Relaxed structures: GaAs0.5Sb0.5/AlAs on In0.375Ga0.625As(001)

Each layer is strained to the substrate's lattice, and an alloy is one quasirandom cell.

A superlattice of the two layers (Al24As38Ga24Sb10), relaxed in r2SCAN:
96
Lattice="8.2222 0 0 0 8.2222 0 0 0 34.3569" pbc="T T T"
Ga 8.216 0.021 0.813
Ga 4.195 4.113 0.786
Ga 8.151 4.085 0.751
Ga 4.116 8.221 0.844
As 2.038 0.018 2.23
As 6.181 0.011 2.224
As 6.188 4.095 2.224
Sb 2.045 4.102 2.277
Ga 6.233 6.169 3.59
Ga 6.174 2.047 3.651
Ga 1.964 6.288 3.705
Ga 2.053 1.944 3.761
As 4.146 2.007 5.106
As 8.191 2.021 5.103
As 8.176 6.205 5.102
Sb 4.135 6.195 5.16
Ga 8.214 4.111 6.445
Ga 8.129 0.006 6.554
Ga 4.11 3.979 6.557
Ga 4.221 0.114 6.67
Sb 2.029 0.037 8.115
As 6.211 0.049 8.094
Sb 2.016 4.066 8.103
Sb 6.198 4.081 8.1
Ga 6.169 6.287 9.526
Ga 6.268 1.953 9.646
Ga 2.062 6.161 9.647
Ga 1.937 2.052 9.768
Sb 4.142 2.023 11.196
As 8.173 2.01 11.195
Sb 4.156 6.208 11.192
Sb 8.185 6.195 11.178
Ga 8.107 4.001 12.618
Ga 8.217 0.095 12.741
Ga 4.244 4.113 12.736
Ga 4.109 0.008 12.853
Sb 2.025 4.088 14.129
As 2.015 0.045 14.195
As 6.202 0.032 14.191
As 6.217 4.077 14.186
Ga 6.277 6.17 15.535
Ga 6.177 2.048 15.643
Ga 1.932 6.253 15.591
Ga 2.051 1.993 15.703
Sb 4.119 6.177 17.021
As 4.127 2.039 17.073
As 8.21 2.044 17.083
As 8.202 6.182 17.076
Al 8.204 0.006 18.481
Al 4.11 4.019 18.525
Al 8.221 4.107 18.456
Al 4.13 0.086 18.553
As 2.038 0.014 19.885
As 6.185 0.015 19.919
As 2.037 4.095 19.882
As 6.184 4.097 19.884
Al 2.034 2.055 21.29
Al 6.187 2.063 21.302
Al 2.055 6.166 21.261
Al 6.167 6.16 21.273
As 0.002 2.058 22.698
As 4.108 2.058 22.66
As 0.003 6.164 22.66
As 4.108 6.164 22.655
Al 4.111 -0.001 24.048
Al 0.002 4.119 24.064
Al 4.109 4.112 24.051
Al 0 8.214 24.061
As 2.059 4.114 25.443
As 6.164 4.114 25.443
As 2.059 8.219 25.443
As 6.164 8.219 25.443
Al 2.057 2.057 26.828
Al 6.166 2.056 26.831
Al 2.058 6.165 26.831
Al 6.165 6.166 26.834
As 0.003 2.058 28.218
As 4.109 2.058 28.218
As 0.003 6.164 28.219
As 4.109 6.163 28.217
Al 0.009 0 29.602
Al 0.001 4.111 29.614
Al 4.111 4.113 29.61
Al 4.104 8.219 29.597
As 2.059 4.114 31.005
As 6.164 4.114 31.001
As 2.06 8.219 31.001
As 6.165 8.219 30.965
Al 6.155 2.036 32.358
Al 2.067 2.055 32.386
Al 2.057 6.166 32.4
Al 6.169 6.186 32.372
As 8.208 2.038 33.727
As 4.126 2.042 33.771
As 4.128 6.181 33.771
As 8.21 6.179 33.768
